Relaxed structures from a DFT study of Mg on In's site at the antiphase boundary on (110) in InAs (F-43m)

They can include metastable forms and reference structures, such as a clean host or a free molecule. Learned potentials proposed many of the starting structures, and made any amorphous part.

A guest at one site (As64In63Mg, charge -1), relaxed in r2SCAN:
128
Lattice="8.6396 -6.1091 0 8.6396 6.1091 0 0 0 34.6394" pbc="T T T"
As 4.318 -1.244 1.019
As 8.64 -1.24 1.017
As 12.962 -1.244 1.019
As 8.64 4.867 1.002
In 6.481 -2.77 1.104
In 10.799 -2.77 1.104
In 6.483 3.337 1.099
In 10.797 3.337 1.099
In 8.64 -5.851 3.182
In 4.308 0.299 3.173
In 8.64 0.284 3.185
In 12.973 0.299 3.173
As 6.492 -4.289 3.262
As 10.788 -4.289 3.262
As 6.478 1.81 3.256
As 10.802 1.81 3.256
As 4.301 -1.212 5.322
As 8.64 -1.243 5.325
As 12.978 -1.212 5.322
As 8.639 4.904 5.346
In 6.449 -2.737 5.444
In 10.83 -2.737 5.444
In 6.506 3.382 5.415
In 10.773 3.382 5.415
Mg 8.641 -5.81 7.441
As 6.477 -4.378 7.549
As 10.804 -4.378 7.549
As 6.48 1.715 7.538
As 10.801 1.715 7.538
In 8.641 0.148 7.579
In 4.308 0.166 7.59
In 12.974 0.166 7.59
In 8.64 4.527 9.463
As 6.466 -3.233 9.713
As 10.814 -3.233 9.713
In 4.293 -1.684 9.656
In 8.64 -1.679 9.659
In 12.987 -1.684 9.656
As 6.511 2.862 9.709
As 10.769 2.862 9.708
In 2.132 1.201 11.824
In 6.466 1.207 11.812
In 10.815 1.207 11.812
In 15.149 1.201 11.823
As 4.304 -0.307 11.923
As 8.641 -0.299 11.921
As 12.978 -0.306 11.923
As 8.641 5.761 11.869
As 6.482 -3.345 13.989
As 10.799 -3.345 13.989
As 6.486 2.759 13.986
As 10.795 2.759 13.986
In 8.64 4.303 14.049
In 4.315 -1.826 14.066
In 8.64 -1.818 14.067
In 12.966 -1.826 14.066
In 2.159 1.238 16.146
In 6.48 1.238 16.145
In 10.801 1.238 16.145
In 15.122 1.238 16.146
As 4.32 -0.291 16.226
As 8.64 -0.29 16.23
As 12.961 -0.291 16.226
As 8.641 5.817 16.226
As 6.48 -3.345 18.32
As 10.801 -3.345 18.321
As 6.481 2.764 18.32
As 10.8 2.764 18.32
In 4.32 -1.815 18.383
In 8.64 -1.817 18.385
In 12.961 -1.815 18.383
In 8.64 4.294 18.383
In 2.161 1.235 20.467
In 6.48 1.235 20.466
In 10.801 1.235 20.466
In 15.12 1.235 20.467
As 4.321 -0.292 20.559
As 8.64 -0.292 20.559
As 12.96 -0.292 20.559
As 8.64 5.817 20.56
As 6.48 -3.366 22.633
As 10.8 -3.366 22.633
As 6.481 2.743 22.632
As 10.8 2.743 22.632
In 4.32 -1.845 22.713
In 8.64 -1.845 22.713
In 12.96 -1.845 22.713
In 8.64 4.264 22.713
As 4.32 -0.202 24.852
As 8.64 -0.202 24.852
As 12.96 -0.202 24.852
In 2.16 1.38 24.899
In 6.48 1.38 24.899
In 10.8 1.38 24.899
In 15.12 1.38 24.899
As 8.64 5.907 24.85
In 6.48 -2.914 26.985
In 10.8 -2.914 26.986
As 4.32 -1.332 27.032
As 8.64 -1.332 27.032
As 12.96 -1.332 27.032
In 6.481 3.195 26.985
In 10.8 3.195 26.985
As 8.64 4.777 27.031
In 8.64 -5.797 29.168
In 4.32 0.312 29.171
In 8.64 0.311 29.171
In 12.961 0.312 29.171
As 6.48 -4.276 29.251
As 10.8 -4.276 29.251
As 6.48 1.832 29.251
As 10.8 1.832 29.251
As 4.32 -1.241 31.324
As 8.64 -1.242 31.325
As 12.961 -1.241 31.324
As 8.64 4.867 31.319
In 6.479 -2.768 31.419
In 10.801 -2.768 31.419
In 6.48 3.34 31.417
In 10.8 3.34 31.417
In 8.64 -5.824 33.491
In 4.318 0.282 33.501
In 8.64 0.284 33.5
In 12.962 0.282 33.501
As 6.48 -4.295 33.565
As 10.8 -4.294 33.566
As 6.479 1.811 33.563
As 10.802 1.811 33.563

A guest at one site (As64In63Mg, charge -1), relaxed in r2SCAN:
128
Lattice="8.6396 -6.1091 0 8.6396 6.1091 0 0 0 34.6394" pbc="T T T"
As 4.326 -1.249 1.013
As 8.65 -1.236 1.024
As 12.951 -1.236 1.024
As 8.635 4.861 1.013
In 6.494 -2.764 1.096
In 10.8 -2.791 1.12
In 6.467 3.345 1.096
In 10.8 3.34 1.1
In 8.677 -5.797 3.154
In 4.284 0.312 3.154
In 8.616 0.289 3.2
In 12.985 0.289 3.2
As 10.8 1.8 3.246
As 6.495 -4.286 3.251
As 10.8 -4.266 3.288
As 6.466 1.823 3.251
As 4.311 -1.217 5.31
As 8.678 -1.25 5.306
As 12.923 -1.25 5.306
As 8.65 4.892 5.31
In 6.498 -2.693 5.398
Mg 10.8 -2.734 5.41
In 6.463 3.416 5.398
In 10.801 3.368 5.395
As 6.494 -4.382 7.522
As 10.8 -4.338 7.529
In 8.618 0.142 7.524
In 12.982 0.142 7.524
As 6.467 1.727 7.522
As 10.8 1.707 7.524
In 8.682 -5.939 7.567
In 4.279 0.17 7.567
In 4.331 -1.677 9.626
In 8.652 -1.662 9.629
In 12.949 -1.662 9.629
In 8.63 4.432 9.626
As 10.8 -3.257 9.722
As 6.493 -3.25 9.7
As 6.468 2.859 9.7
As 10.8 2.859 9.691
In 2.161 1.209 11.83
In 6.476 1.209 11.818
In 10.8 1.214 11.816
In 15.124 1.209 11.818
As 4.319 -0.315 11.909
As 8.64 -0.305 11.912
As 12.961 -0.305 11.913
As 8.642 5.794 11.909
As 6.483 -3.347 13.988
As 10.8 -3.347 13.997
As 6.478 2.762 13.988
As 10.8 2.764 13.988
In 4.322 -1.819 14.065
In 8.642 -1.816 14.065
In 12.959 -1.816 14.065
In 8.639 4.29 14.065
In 6.479 1.24 16.149
In 10.8 1.24 16.148
In 15.121 1.24 16.149
As 4.32 -0.291 16.227
As 8.64 -0.289 16.227
As 12.961 -0.289 16.227
In 2.161 1.239 16.155
As 8.64 5.819 16.227
As 6.481 -3.344 18.321
As 10.8 -3.344 18.325
As 6.48 2.765 18.321
As 10.8 2.765 18.321
In 4.321 -1.815 18.387
In 8.64 -1.814 18.387
In 12.96 -1.814 18.387
In 8.64 4.294 18.387
In 2.161 1.236 20.473
In 6.48 1.237 20.471
In 10.8 1.237 20.47
In 15.121 1.237 20.471
As 4.321 -0.292 20.56
As 8.64 -0.291 20.56
As 12.96 -0.291 20.56
As 8.64 5.817 20.56
As 6.481 -3.365 22.634
As 10.8 -3.365 22.635
As 6.48 2.744 22.634
As 10.8 2.744 22.634
In 4.321 -1.844 22.718
In 8.64 -1.844 22.718
In 12.96 -1.844 22.718
In 8.64 4.265 22.718
As 4.321 -0.201 24.852
As 8.64 -0.2 24.853
As 12.96 -0.2 24.853
In 2.161 1.382 24.904
In 6.48 1.382 24.903
In 10.8 1.382 24.904
In 15.12 1.382 24.903
As 8.641 5.909 24.852
In 6.481 -2.912 26.99
In 10.8 -2.912 26.989
As 4.321 -1.331 27.032
As 8.64 -1.33 27.033
As 12.96 -1.33 27.033
In 6.48 3.197 26.99
In 10.8 3.197 26.991
As 8.64 4.778 27.032
In 8.641 -5.797 29.175
In 4.32 0.312 29.175
In 8.64 0.312 29.177
In 12.961 0.312 29.177
As 6.481 -4.276 29.252
As 10.8 -4.276 29.251
As 6.48 1.833 29.252
As 10.8 1.832 29.252
As 4.321 -1.242 31.324
As 8.64 -1.24 31.327
As 12.96 -1.24 31.327
As 8.64 4.867 31.324
In 6.482 -2.769 31.422
In 10.8 -2.767 31.419
In 6.479 3.34 31.422
In 10.8 3.341 31.42
In 8.645 -5.826 33.502
In 4.316 0.284 33.502
In 8.641 0.283 33.509
In 12.96 0.283 33.509
As 6.483 -4.298 33.564
As 10.8 -4.292 33.561
As 6.478 1.811 33.564
As 10.8 1.813 33.563

A guest at one site (As64In63Mg, charge -1), relaxed in r2SCAN:
128
Lattice="8.6396 -6.1091 0 8.6396 6.1091 0 0 0 34.6394" pbc="T T T"
As 8.64 -1.252 1.014
As 4.309 -1.235 1.02
As 12.971 -1.235 1.02
As 8.64 4.897 1.048
In 6.462 -2.768 1.122
In 10.819 -2.768 1.122
In 6.514 3.365 1.077
In 10.766 3.365 1.077
Mg 8.641 -5.804 3.154
As 6.517 -4.315 3.243
As 10.764 -4.315 3.243
In 4.302 0.338 3.156
In 8.64 0.296 3.157
In 12.979 0.338 3.156
As 6.487 1.822 3.24
As 10.794 1.822 3.24
In 6.456 -2.739 5.347
In 10.825 -2.739 5.347
As 4.305 -1.213 5.302
As 8.64 -1.235 5.305
As 12.975 -1.213 5.302
As 8.64 4.912 5.266
In 6.516 3.391 5.394
In 10.765 3.391 5.394
In 8.64 -5.984 7.531
As 6.49 -4.378 7.513
As 10.791 -4.379 7.513
In 8.64 0.149 7.549
As 6.474 1.721 7.524
As 10.807 1.72 7.524
In 4.307 0.153 7.553
In 12.974 0.153 7.553
In 4.319 -1.672 9.633
In 8.64 -1.671 9.634
In 12.962 -1.672 9.633
In 8.64 4.449 9.639
As 6.481 -3.252 9.695
As 10.8 -3.251 9.694
As 6.484 2.857 9.701
As 10.797 2.858 9.7
In 2.161 1.211 11.819
In 6.48 1.21 11.822
In 10.801 1.21 11.822
In 15.12 1.211 11.819
As 4.32 -0.311 11.913
As 8.641 -0.311 11.914
As 12.961 -0.311 11.913
As 8.641 5.8 11.921
As 6.48 -3.347 13.989
As 10.801 -3.347 13.989
As 6.481 2.761 13.99
As 10.8 2.761 13.99
In 4.32 -1.818 14.069
In 8.64 -1.819 14.069
In 12.961 -1.818 14.069
In 8.64 4.29 14.074
As 4.32 -0.291 16.229
As 8.64 -0.291 16.228
As 12.96 -0.291 16.229
In 2.161 1.239 16.153
In 6.481 1.238 16.153
In 10.8 1.238 16.153
In 15.12 1.239 16.153
As 8.64 5.819 16.232
As 6.48 -3.345 18.323
As 10.801 -3.345 18.323
As 6.481 2.763 18.323
As 10.8 2.763 18.323
In 4.32 -1.816 18.391
In 8.64 -1.816 18.391
In 12.961 -1.816 18.391
In 8.64 4.293 18.393
In 2.161 1.236 20.475
In 6.481 1.235 20.475
In 10.8 1.235 20.475
In 15.12 1.236 20.475
As 4.32 -0.293 20.562
As 8.641 -0.293 20.562
As 12.961 -0.293 20.562
As 8.641 5.816 20.563
As 6.48 -3.366 22.637
As 10.801 -3.366 22.637
As 6.481 2.742 22.637
As 10.8 2.742 22.637
In 4.32 -1.846 22.723
In 8.64 -1.846 22.723
In 12.961 -1.846 22.723
In 8.641 4.263 22.722
As 4.321 -0.201 24.855
As 8.641 -0.201 24.855
As 12.961 -0.201 24.855
In 2.161 1.381 24.909
In 6.481 1.381 24.909
In 10.8 1.381 24.909
In 15.12 1.381 24.909
As 8.641 5.908 24.853
In 6.48 -2.912 26.997
In 10.801 -2.912 26.997
As 4.32 -1.331 27.035
As 8.641 -1.332 27.035
As 12.961 -1.331 27.035
In 6.481 3.197 26.996
In 10.8 3.197 26.996
As 8.641 4.779 27.033
In 8.641 -5.796 29.178
In 4.319 0.311 29.182
In 8.641 0.311 29.181
In 12.962 0.311 29.182
As 6.48 -4.275 29.258
As 10.801 -4.275 29.258
As 6.48 1.83 29.254
As 10.801 1.83 29.254
As 4.318 -1.244 31.329
As 8.64 -1.241 31.329
As 12.963 -1.244 31.329
As 8.64 4.87 31.321
In 6.481 -2.769 31.432
In 10.8 -2.769 31.432
In 6.484 3.34 31.424
In 10.797 3.34 31.424
In 8.64 -5.851 33.522
In 4.309 0.289 33.505
In 8.64 0.286 33.508
In 12.972 0.289 33.505
As 6.49 -4.293 33.573
As 10.791 -4.293 33.573
As 6.474 1.806 33.562
As 10.807 1.806 33.562

A guest at one site (As64In63Mg, charge -1), relaxed in r2SCAN:
128
Lattice="8.6396 -6.1091 0 8.6396 6.1091 0 0 0 34.6394" pbc="T T T"
As 8.681 -1.262 1.005
As 12.921 -1.262 1.005
As 4.315 -1.231 1.006
As 8.647 4.878 1.006
Mg 10.801 -2.762 1.083
In 6.502 -2.717 1.074
In 10.801 3.349 1.075
In 6.461 3.392 1.074
In 8.62 0.291 3.108
In 12.981 0.291 3.108
In 8.673 -5.797 3.156
As 6.493 -4.286 3.227
As 10.801 -4.268 3.214
In 4.288 0.312 3.156
As 6.469 1.823 3.228
As 10.801 1.802 3.233
As 4.329 -1.231 5.304
As 8.648 -1.214 5.293
As 12.953 -1.214 5.293
As 8.633 4.879 5.304
In 10.801 -2.757 5.358
In 6.494 -2.738 5.374
In 6.468 3.371 5.374
In 10.801 3.369 5.369
As 6.484 -4.386 7.522
As 10.8 -4.376 7.525
In 8.64 0.145 7.549
In 12.96 0.145 7.549
As 6.477 1.723 7.522
As 10.8 1.725 7.521
In 8.646 -5.963 7.553
In 4.315 0.146 7.553
In 4.321 -1.671 9.639
In 8.642 -1.67 9.638
In 12.959 -1.67 9.638
In 8.64 4.438 9.639
As 6.481 -3.253 9.7
As 10.8 -3.253 9.707
As 6.479 2.856 9.7
As 10.8 2.856 9.701
In 2.16 1.209 11.83
In 6.479 1.21 11.826
In 10.8 1.209 11.826
In 15.12 1.21 11.826
As 4.32 -0.312 11.917
As 8.639 -0.311 11.916
As 12.96 -0.311 11.916
As 8.64 5.797 11.917
As 6.48 -3.347 13.992
As 10.8 -3.347 13.994
As 6.48 2.762 13.992
As 10.8 2.762 13.992
In 4.32 -1.819 14.075
In 8.64 -1.818 14.074
In 12.96 -1.818 14.074
In 8.64 4.29 14.075
As 4.32 -0.291 16.231
As 8.64 -0.29 16.231
As 12.96 -0.29 16.231
In 2.16 1.239 16.159
In 6.48 1.239 16.158
In 10.8 1.239 16.158
In 15.12 1.239 16.158
As 8.64 5.819 16.231
As 6.48 -3.345 18.325
As 10.8 -3.345 18.325
As 6.48 2.764 18.325
As 10.8 2.764 18.325
In 4.32 -1.816 18.396
In 8.64 -1.815 18.396
In 12.96 -1.815 18.396
In 8.64 4.294 18.396
In 2.16 1.236 20.478
In 6.48 1.236 20.479
In 10.8 1.236 20.48
In 15.12 1.236 20.479
As 4.32 -0.293 20.564
As 8.64 -0.292 20.564
As 12.96 -0.292 20.565
As 8.64 5.817 20.564
As 6.48 -3.365 22.639
As 10.8 -3.365 22.637
As 6.48 2.744 22.639
As 10.8 2.743 22.64
In 4.32 -1.845 22.727
In 8.64 -1.844 22.728
In 12.96 -1.844 22.728
In 8.64 4.264 22.727
As 4.32 -0.2 24.856
As 8.64 -0.199 24.857
As 12.961 -0.199 24.857
In 2.161 1.384 24.911
In 6.48 1.384 24.914
In 10.8 1.383 24.914
In 15.12 1.384 24.914
As 8.64 5.91 24.856
In 6.482 -2.91 27.001
In 10.8 -2.908 26.995
As 4.321 -1.33 27.035
As 8.641 -1.328 27.038
As 12.96 -1.328 27.038
In 6.479 3.199 27.001
In 10.8 3.199 27
As 8.64 4.779 27.035
In 8.645 -5.795 29.183
In 4.316 0.314 29.183
In 8.641 0.312 29.191
In 12.961 0.312 29.191
As 6.483 -4.278 29.257
As 10.801 -4.27 29.251
As 6.479 1.831 29.257
As 10.801 1.833 29.257
As 4.327 -1.246 31.324
As 8.652 -1.235 31.338
As 12.95 -1.235 31.337
As 8.635 4.863 31.325
In 6.494 -2.759 31.423
In 10.801 -2.791 31.446
In 6.468 3.35 31.423
In 10.801 3.345 31.427
In 8.675 -5.8 33.483
In 4.287 0.309 33.483
In 8.619 0.287 33.53
In 12.983 0.288 33.53
As 6.495 -4.287 33.563
As 10.801 -4.27 33.598
As 6.467 1.823 33.563
As 10.801 1.803 33.56
